Relaxed point defects in MgMoO4 (C2/m)

Each is one defect in a periodic cell, named by the atoms that it adds and removes. Nearby atoms may have rearranged, and its site needn't be the most stable one. Unless it was free, the lattice is the bulk crystal's, which may come from another functional.

One interstitial Li atom (LiMg16Mo16O64, charge -1, atomic moments summing to 1.8 μB), loosely relaxed in r2SCAN:
97
Lattice="-8.2762 0 -6.6548 2.0125 -9.2765 -6.7479 -2.0125 -9.2765 6.7479" pbc="T T T"
O -6.387 -10.702 -11.416
O -6.434 -7.865 -11.347
Mg -4.912 -9.306 -11.025
Mo -7.207 -11.485 -9.985
O -5.949 -12.545 -9.342
O -6.022 -5.982 -9.318
O -5.61 -9.478 -9.11
Mo -5.325 -9.336 -7.365
O 0.632 -9.291 -6.986
O -4.477 -7.849 -7.045
O -4.482 -4.635 -6.998
O -4.495 -13.914 -6.949
O -4.449 -10.75 -6.863
Mg -3.12 -12.27 -6.688
Mg -3.139 -6.33 -6.733
O -6.95 -15.364 -6.465
O -6.957 -12.473 -6.472
O -1.805 -10.74 -6.506
O -1.822 -7.857 -6.471
O -6.898 -9.301 -6.409
O -6.939 -6.09 -6.436
O -6.975 -3.224 -6.439
Mo -0.951 -9.302 -6.051
Mo -6.098 -13.916 -6.038
Mo -6.056 -4.646 -6.032
O -8.401 -7.859 -4.667
O -3.32 -6.062 -4.715
O -3.321 -3.226 -4.706
O -3.288 -15.344 -4.638
O -3.285 -12.49 -4.638
O -8.448 -10.693 -4.602
Mg -1.786 -4.646 -4.362
O -5.885 -13.912 -4.291
Mg -1.734 -13.917 -4.285
O -0.717 -9.323 -4.306
Mg -6.921 -9.25 -4.278
O -5.865 -4.641 -4.277
O -0.099 -12.597 -4.128
O -0.242 -5.989 -4.103
O -5.413 -17.207 -4.031
O -5.407 -10.623 -4.034
O -5.344 -7.934 -4.045
O -5.34 -1.337 -4.042
Mo 1.002 -6.962 -3.374
Mo -4.143 -16.244 -3.33
Mo -4.141 -11.588 -3.329
Mo -4.111 -6.929 -3.336
Mo -4.111 -2.347 -3.338
Mo -9.226 -7.083 -3.235
O -2.933 -17.254 -2.601
O -8.039 -12.575 -2.57
O -2.928 -10.581 -2.598
O -2.847 -7.897 -2.632
O -7.971 -6.016 -2.597
O -2.844 -1.384 -2.636
O -2.387 -4.67 -2.459
Mg -6.489 -13.914 -2.36
O -2.32 -13.913 -2.361
Mg -1.345 -9.28 -2.374
O -7.615 -9.09 -2.361
Mg -6.473 -4.645 -2.341
O -4.943 -15.321 -2.006
O -4.944 -12.505 -2.004
O 0.095 -10.728 -1.989
O 0.18 -7.851 -2.029
O -4.939 -6.056 -1.984
O -4.929 -3.226 -1.986
Mo -2.223 -4.628 -0.697
Mo -2.164 -13.914 -0.61
Mo -7.335 -9.223 -0.614
O -6.489 -10.711 -0.282
O -1.379 -9.259 -0.24
O -1.359 -3.19 -0.176
O -1.33 -15.357 -0.131
O -1.337 -12.468 -0.13
O -6.463 -7.805 -0.114
O -1.317 -6.026 -0.122
Mg -0.01 -16.891 0.024
Mg -5.148 -12.226 0.019
Mg -0.012 -10.94 0.019
Mg -0.001 -7.604 -0.005
Mg 0.002 -1.669 -0.008
Mg -5.131 -6.286 0.058
O -3.81 -7.809 0.241
O -3.779 -13.917 0.273
O -3.831 -10.7 0.294
O -8.908 -9.26 0.342
O -3.779 -4.64 0.33
Mo -2.96 -9.249 0.7
Li -0.932 -4.662 1.868
O -2.724 -9.216 2.447
O -2.128 -5.977 2.632
O -2.262 -12.567 2.653
Mo -1.012 -11.594 3.373
Mg -3.357 -9.274 4.376
O -1.826 -10.697 4.716
O -1.914 -7.835 4.769

One interstitial Li atom (LiMg16Mo16O64, charge -3), relaxed in r2SCAN:
97
Lattice="-8.2762 0 -6.6548 2.0125 -9.2765 -6.7479 -2.0125 -9.2765 6.7479" pbc="T T T"
O -6.434 -10.705 -11.367
O -6.437 -7.858 -11.337
Mg -4.885 -9.322 -11.031
Mo -7.233 -11.592 -10.01
O -5.984 -12.593 -9.312
O -6.055 -5.985 -9.294
O -5.502 -9.413 -9.091
Mo -5.294 -9.309 -7.339
O 0.607 -9.327 -6.969
O -4.505 -7.797 -6.969
O -4.517 -4.64 -7.019
O -4.487 -13.919 -6.904
O -4.436 -10.733 -6.818
Mg -3.143 -6.299 -6.736
Mg -3.114 -12.288 -6.641
Mg -8.258 -1.647 -6.65
O -6.961 -15.388 -6.506
O -6.958 -12.472 -6.486
O -1.841 -7.851 -6.544
O -1.807 -10.771 -6.423
O -6.902 -9.291 -6.425
O -6.898 -3.115 -6.357
O -7.066 -5.99 -6.291
Mo -0.981 -9.287 -6.052
Mo -6.119 -13.936 -6.046
Mo -6.047 -4.583 -5.968
O -3.297 -3.185 -4.774
O -8.402 -7.742 -4.704
O -3.283 -6.052 -4.729
O -3.256 -15.365 -4.625
O -3.331 -12.51 -4.614
O -8.43 -10.67 -4.625
Mg -1.816 -4.607 -4.384
O -5.939 -13.956 -4.293
Mg -6.944 -9.167 -4.296
O -0.744 -9.209 -4.302
Mg -1.585 -14.094 -4.25
O -5.745 -4.563 -4.209
O -5.405 -17.214 -4.054
O -0.174 -12.609 -4.091
O -0.287 -5.979 -4.071
O -5.431 -10.583 -4.035
O -5.338 -7.876 -4.027
O -5.369 -1.397 -4.026
Mo 0.976 -6.963 -3.376
Mo -4.143 -16.256 -3.326
Mo -4.162 -11.567 -3.343
Mo -4.088 -6.877 -3.32
Mo -4.127 -2.42 -3.33
Mo -9.07 -7.18 -3.006
O -2.95 -17.3 -2.606
O -8.068 -12.577 -2.63
O -2.918 -10.569 -2.634
O -2.822 -7.853 -2.608
O -2.856 -1.454 -2.608
O -7.83 -6.033 -2.5
O -2.482 -4.579 -2.484
O -2.301 -14.025 -2.364
Mg -6.523 -13.922 -2.365
Mg -1.356 -9.271 -2.387
O -7.712 -8.899 -2.447
Mg -6.418 -4.634 -2.292
O -4.979 -15.338 -2.011
O -4.957 -12.515 -2.032
O 0.157 -10.715 -2.039
O 0.186 -7.876 -2.026
O -4.898 -6.04 -1.924
O -4.969 -3.211 -1.909
Mo -2.229 -4.596 -0.717
Mo -2.156 -13.931 -0.611
Mo -7.353 -9.158 -0.648
O -6.599 -10.739 -0.453
O -1.375 -9.301 -0.27
O -1.347 -12.434 -0.209
O -1.354 -6.076 -0.245
O -1.33 -3.167 -0.241
O -1.333 -15.365 -0.065
O -6.457 -7.755 -0.127
Mg -0.027 -16.926 0.036
Mg -5.21 -12.193 -0.027
Mg 0.001 -10.941 -0.003
Mg 0.001 -7.671 -0.043
Mg -5.103 -6.286 0.089
O -3.785 -13.913 0.245
O -3.884 -10.677 0.164
O -8.938 -9.251 0.376
O -3.766 -7.796 0.363
O -3.745 -4.644 0.382
Mo -2.96 -9.299 0.697
Li -0.584 -5.75 1.488
O -2.74 -9.468 2.442
O -2.276 -12.554 2.602
O -1.978 -6.038 2.769
Mo -1.035 -11.568 3.333
Mg -3.393 -9.333 4.369
O -1.812 -10.715 4.725
O -2.023 -7.896 4.796

One interstitial Li atom (LiMg16Mo16O64, charge -2, atomic moments summing to 2.7 μB), loosely relaxed in r2SCAN:
97
Lattice="-8.2762 0 -6.6548 2.0125 -9.2765 -6.7479 -2.0125 -9.2765 6.7479" pbc="T T T"
O -6.433 -7.866 -11.356
O -6.466 -10.708 -11.337
Mg -4.913 -9.304 -11.015
Mo -7.261 -6.953 -10.036
O -6.05 -12.607 -9.271
O -6.015 -5.969 -9.328
O -5.488 -9.307 -9.079
Mo -5.29 -9.318 -7.332
O 0.639 -9.289 -6.967
O -4.469 -4.618 -7.039
O -4.509 -13.902 -6.948
O -4.444 -10.766 -6.892
O -4.421 -7.888 -6.891
Mg -3.111 -12.275 -6.696
Mg -8.247 -7.62 -6.694
Mg -3.183 -6.27 -6.702
Mg -8.269 -16.876 -6.627
O -1.804 -7.812 -6.561
Mg -8.249 -1.666 -6.639
O -6.954 -12.436 -6.466
O -1.811 -10.717 -6.519
O -6.957 -15.333 -6.433
O -6.89 -9.33 -6.432
O -6.847 -6.21 -6.39
O -6.797 -2.977 -6.378
Mo -0.971 -9.259 -6.082
Mo -6.114 -4.586 -6.075
Mo -6.102 -13.881 -6.014
O -3.352 -15.333 -4.676
O -3.283 -12.501 -4.661
O -8.364 -7.84 -4.693
O -3.267 -6.076 -4.69
O -3.347 -3.246 -4.661
O -8.472 -10.707 -4.637
Li -6.919 -6.545 -4.385
Mg -1.784 -13.961 -4.312
O -5.896 -13.862 -4.263
Mg -6.94 -9.317 -4.279
O -0.779 -9.235 -4.336
Mg -1.807 -4.655 -4.318
O -6.019 -4.775 -4.246
O -5.405 -17.209 -4.051
O -0.236 -12.627 -4.079
O -5.362 -10.588 -4.055
O -0.232 -5.969 -4.089
O -5.525 -7.83 -4.038
O -5.361 -1.328 -4.013
Mo 0.996 -11.628 -3.363
Mo -4.153 -16.237 -3.337
Mo -4.119 -11.588 -3.336
Mo -4.15 -6.917 -3.323
Mo -4.127 -2.334 -3.315
O -8.008 -6.113 -2.693
O -2.919 -17.235 -2.629
O -8.056 -12.558 -2.569
O -2.862 -10.627 -2.606
O -2.88 -7.913 -2.615
O -2.846 -1.364 -2.631
O -2.385 -13.975 -2.372
Mg -1.372 -9.246 -2.389
O -2.381 -4.617 -2.372
Mg -6.486 -13.884 -2.326
O -7.589 -9.313 -2.345
Mg -6.513 -4.67 -2.331
O 0.159 -10.701 -2.063
O 0.202 -7.867 -2.057
O -4.963 -15.338 -2.008
O -4.941 -12.465 -1.99
O -4.964 -3.221 -1.986
O -4.966 -6.048 -1.938
Mo -2.178 -13.927 -0.624
Mo -7.338 -9.257 -0.601
Mo -2.164 -4.642 -0.628
O -1.36 -9.27 -0.281
O -1.313 -12.479 -0.217
O -6.391 -10.637 -0.161
O -6.52 -7.786 -0.192
O -1.293 -6.085 -0.228
O -1.28 -3.213 -0.18
O -1.335 -15.36 -0.132
Mg -0.026 -10.927 -0.02
Mg -5.142 -6.31 0.042
Mg -5.157 -12.248 0.054
O -3.765 -13.902 0.296
O -3.844 -7.841 0.257
O -3.76 -4.639 0.306
O -3.759 -10.763 0.399
O -8.911 -9.268 0.37
Mo -2.936 -9.254 0.721
O -2.619 -9.1 2.478
O -2.377 -6.105 2.597
O -2.274 -12.563 2.676
Mo -1.11 -7.086 3.339
Mo -1.025 -11.573 3.376
Mg -3.344 -9.258 4.376
O -1.853 -10.692 4.719
O -1.903 -7.835 4.808

One interstitial Li atom (LiMg16Mo16O64, atomic moments summing to 0.9 μB), loosely relaxed in r2SCAN:
97
Lattice="-8.2762 0 -6.6548 2.0125 -9.2765 -6.7479 -2.0125 -9.2765 6.7479" pbc="T T T"
O -6.458 -10.696 -11.339
O -6.424 -7.861 -11.339
Mg -4.908 -9.292 -11.003
Mo -7.266 -6.956 -10.027
O -6.039 -12.584 -9.275
O -6.042 -5.955 -9.312
O -5.479 -9.304 -9.06
Mo -5.291 -9.308 -7.314
O 0.65 -9.27 -6.969
O -4.472 -4.618 -6.998
O -4.492 -13.895 -6.948
O -4.434 -10.747 -6.863
O -4.446 -7.863 -6.857
Mg -3.098 -12.257 -6.683
Mg -8.246 -7.627 -6.687
Mg -3.159 -6.283 -6.71
Mg -8.259 -16.875 -6.619
Mg -8.263 -1.65 -6.641
O -6.955 -12.454 -6.47
O -1.794 -10.713 -6.519
O -1.816 -7.817 -6.535
O -6.942 -15.329 -6.445
O -6.897 -9.326 -6.409
O -6.877 -6.166 -6.377
O -6.858 -3.052 -6.415
Mo -0.96 -9.256 -6.076
Mo -6.094 -4.59 -6.054
Mo -6.089 -13.884 -6.014
O -3.33 -15.33 -4.66
O -8.356 -7.843 -4.653
O -3.284 -12.492 -4.634
O -8.494 -10.708 -4.622
O -3.311 -6.065 -4.644
O -3.338 -3.254 -4.642
Li -6.908 -6.551 -4.357
O -5.895 -13.856 -4.269
Mg -1.78 -13.94 -4.292
Mg -6.945 -9.36 -4.27
O -0.782 -9.245 -4.329
Mg -1.782 -4.645 -4.302
O -5.973 -4.77 -4.246
O -0.221 -12.616 -4.082
O -0.238 -5.99 -4.094
O -5.377 -17.219 -4.044
O -5.334 -10.578 -4.029
O -5.489 -7.846 -4.01
O -5.36 -1.336 -4.032
Mo 1.002 -11.611 -3.365
Mo -4.141 -16.234 -3.325
Mo -9.286 -11.595 -3.259
Mo -4.109 -11.586 -3.31
Mo -4.15 -6.928 -3.313
Mo -4.12 -2.315 -3.32
O -7.998 -6.054 -2.713
O -2.904 -17.216 -2.603
O -2.87 -10.621 -2.573
O -2.95 -7.967 -2.626
O -2.85 -1.335 -2.645
O -8.03 -12.555 -2.543
O -2.375 -13.96 -2.353
Mg -1.342 -9.272 -2.39
O -2.362 -4.676 -2.359
Mg -6.482 -13.898 -2.327
O -7.553 -9.311 -2.333
Mg -6.502 -4.601 -2.315
O 0.162 -10.7 -2.053
O -4.972 -15.333 -2.006
O -4.928 -12.477 -1.981
O 0.189 -7.867 -2.047
O -4.929 -6.023 -1.971
O -4.939 -3.208 -1.985
Mo -2.176 -13.927 -0.607
Mo -7.317 -9.259 -0.588
Mo -2.155 -4.651 -0.614
O -1.371 -9.256 -0.256
O -1.328 -12.471 -0.192
O -6.493 -7.783 -0.198
O -1.294 -6.092 -0.173
O -1.283 -3.209 -0.199
O -1.316 -15.354 -0.13
O -6.384 -10.65 -0.143
Mg -0.016 -10.943 -0.014
Mg -5.134 -12.246 0.069
Mg -5.143 -6.29 0.062
O -3.847 -7.853 0.21
O -3.771 -13.914 0.317
O -3.756 -4.642 0.311
O -3.77 -10.724 0.436
O -8.898 -9.27 0.362
Mo -2.933 -9.232 0.724
O -2.647 -9.051 2.464
O -2.249 -12.591 2.699
O -2.323 -6.055 2.651
Mo -1.075 -7.05 3.354
Mg -3.348 -9.245 4.387
O -1.844 -10.677 4.702
O -1.858 -7.835 4.787

One interstitial Li atom (LiMg32Mo32O128, charge +1), relaxed in r2SCAN:
193
Lattice="-4.0249 0 13.4957 8.2762 9.2765 6.6548 -8.2762 9.2765 -6.6548" pbc="T T T"
Mg -6.934 9.28 -4.257
O -5.385 7.93 -4.029
O -5.377 10.61 -4.04
Mo -4.13 6.972 -3.312
O -7.514 9.26 -2.317
O -4.954 6.071 -1.982
O -4.963 12.5 -2.001
Mo -2.182 4.609 -0.627
Mo -7.309 9.273 -0.574
Mo -2.168 13.911 -0.621
O -1.378 9.298 -0.259
O -1.328 3.176 -0.162
O -1.336 6.067 -0.222
O -1.306 12.471 -0.166
O -1.304 15.353 -0.195
O -6.423 7.844 -0.141
O -6.474 10.729 -0.145
Mg 0.008 1.655 0.006
Mg -5.16 12.266 0.04
Mg -0.017 16.917 -0.002
Mg -5.112 6.319 0.079
O -3.832 10.722 0.191
O -3.778 4.628 0.299
O -8.912 9.266 0.343
O -3.768 13.915 0.295
O -3.78 7.859 0.435
Mo -2.934 9.345 0.72
O -0.186 1.406 2.048
O -0.233 7.847 2.023
O -0.097 10.721 2.001
O -0.186 17.119 2.049
O -5.34 6.027 2.097
O -5.33 12.494 2.086
Li 1.364 12.001 2.306
Mg -3.807 4.616 2.449
O 2.375 4.648 2.368
Mg 1.335 9.174 2.38
O 2.319 13.821 2.375
Mg -3.827 13.921 2.437
Mg -8.94 9.272 2.49
O -2.641 9.564 2.461
O 2.938 7.975 2.629
O 2.781 10.712 2.616
O -2.303 12.52 2.648
O -2.255 3.286 2.656
O -2.263 5.96 2.686
O -7.385 7.931 2.701
O -7.393 10.611 2.715
O -2.237 15.213 2.658
Mo -1.088 11.512 3.339
Mo 4.13 11.604 3.337
Mo -1.01 2.311 3.374
Mo -1.017 6.944 3.383
Mo -6.14 6.957 3.418
Mo -6.156 11.601 3.423
Mo -1.011 16.214 3.373
O 0.233 12.529 3.917
O 0.231 3.3 4.081
O 0.243 5.987 4.096
O -4.88 7.943 4.098
O -4.914 10.625 4.147
O 0.235 15.239 4.1
Mg 1.785 4.633 4.307
O 0.715 9.272 4.305
O -4.396 4.617 4.387
O -9.53 9.276 4.433
Mg -3.372 9.292 4.372
O -4.381 13.911 4.381
Mg 1.784 13.973 4.363
O -1.828 1.406 4.705
O 3.322 6.052 4.653
O -1.847 7.871 4.689
O -6.982 12.506 4.747
O 3.311 12.519 4.652
O -1.843 17.119 4.688
O -6.956 6.066 4.759
O -1.827 10.715 4.756
Mo -4.194 4.629 6.131
Mo 0.94 9.28 6.054
Mo -4.185 13.917 6.128
Mo -9.328 9.275 6.177
O 1.76 4.646 6.447
O 6.902 9.278 6.405
O 1.771 13.923 6.45
O 1.81 7.849 6.49
O -3.374 9.296 6.504
O 1.793 10.732 6.469
O -3.338 3.188 6.57
O -3.341 6.078 6.557
O -8.468 7.833 6.624
O -8.485 10.727 6.608
O -3.327 12.479 6.577
O -3.332 15.362 6.564
Mg -2.007 1.658 6.75
Mg 3.125 6.302 6.698
Mg -2.024 7.616 6.748
Mg 3.122 12.253 6.716
Mg -2.015 16.896 6.747
Mg -7.12 6.326 6.8
Mg -2.006 10.954 6.782
Mg -7.163 12.261 6.791
O -0.693 3.2 6.93
O -0.695 6.09 6.925
O 4.453 7.828 6.881
O 4.437 10.716 6.867
O -0.677 12.489 6.902
O -0.683 15.373 6.923
O -5.818 7.844 6.979
O -0.644 9.277 6.997
O -5.836 10.735 6.981
O -5.785 13.914 7.048
O -5.798 4.635 7.058
O -10.929 9.27 7.1
Mo 5.297 9.278 7.319
Mo 0.158 4.646 7.368
Mo -4.976 9.296 7.42
Mo 0.166 13.931 7.369
O 2.946 6.06 8.739
O 2.937 12.49 8.747
O -2.195 1.409 8.795
O -2.206 7.867 8.793
O -2.169 10.711 8.805
O -7.342 12.501 8.836
O -2.188 17.124 8.799
O -7.363 6.047 8.852
O 0.357 4.647 9.113
Mg -0.664 9.266 9.142
O 5.491 9.281 9.063
O 0.35 13.927 9.114
Mg -5.801 4.633 9.192
O -4.777 9.3 9.163
Mg -5.805 13.908 9.187
O -4.264 3.293 9.403
O -4.277 5.986 9.413
O 0.884 7.939 9.356
O 0.876 10.615 9.358
O -4.249 12.576 9.403
O -4.25 15.244 9.426
Mo -3.02 2.314 10.121
Mo -3.029 6.965 10.121
Mo 2.124 6.957 10.074
Mo -3.006 11.608 10.127
Mo 2.115 11.593 10.08
Mo -3.011 16.232 10.133
Mo -8.163 11.6 10.166
O -1.782 3.299 10.834
O -1.788 5.984 10.837
O 3.367 7.936 10.789
O 3.354 10.612 10.797
O -6.913 7.951 10.9
O -6.917 10.622 10.878
O -1.782 12.594 10.87
O -1.771 15.258 10.867
Mg 4.911 9.279 11.008
Mg -0.213 13.932 11.045
O -6.42 4.573 11.122
Mg -0.235 4.644 11.054
Mg -5.369 9.294 11.091
O -1.243 9.272 11.088
O -6.392 13.887 11.132
O 1.299 6.058 11.404
O -3.854 7.872 11.447
O -3.835 10.698 11.446
O 1.284 12.497 11.408
O -3.85 1.418 11.453
O -3.837 17.138 11.457
Mo -1.054 9.27 12.831
O -0.253 4.646 13.199
O 4.896 9.272 13.151
O -0.247 13.923 13.202
O -0.19 7.836 13.274
O -0.225 10.728 13.291
Mg -4.038 10.914 13.441
Mg 1.135 12.237 13.441
Mg 1.124 6.293 13.45
Mg -4.042 7.596 13.476
O 2.448 7.822 13.633
O 2.433 10.706 13.635
O -2.706 3.196 13.685
O -2.71 6.085 13.683
O -2.664 9.256 13.74
O -2.688 15.389 13.699
O -2.697 12.474 13.751
Mo -1.853 4.641 14.12
Mo 3.296 9.267 14.074
Mo -1.83 13.953 14.103
O 0.952 6.058 15.504
O 0.924 12.488 15.503
O 3.489 9.269 15.82
Mo 0.136 6.956 16.835
O 1.3 10.565 17.522
O 1.389 7.909 17.564
Mg 2.918 9.266 17.76
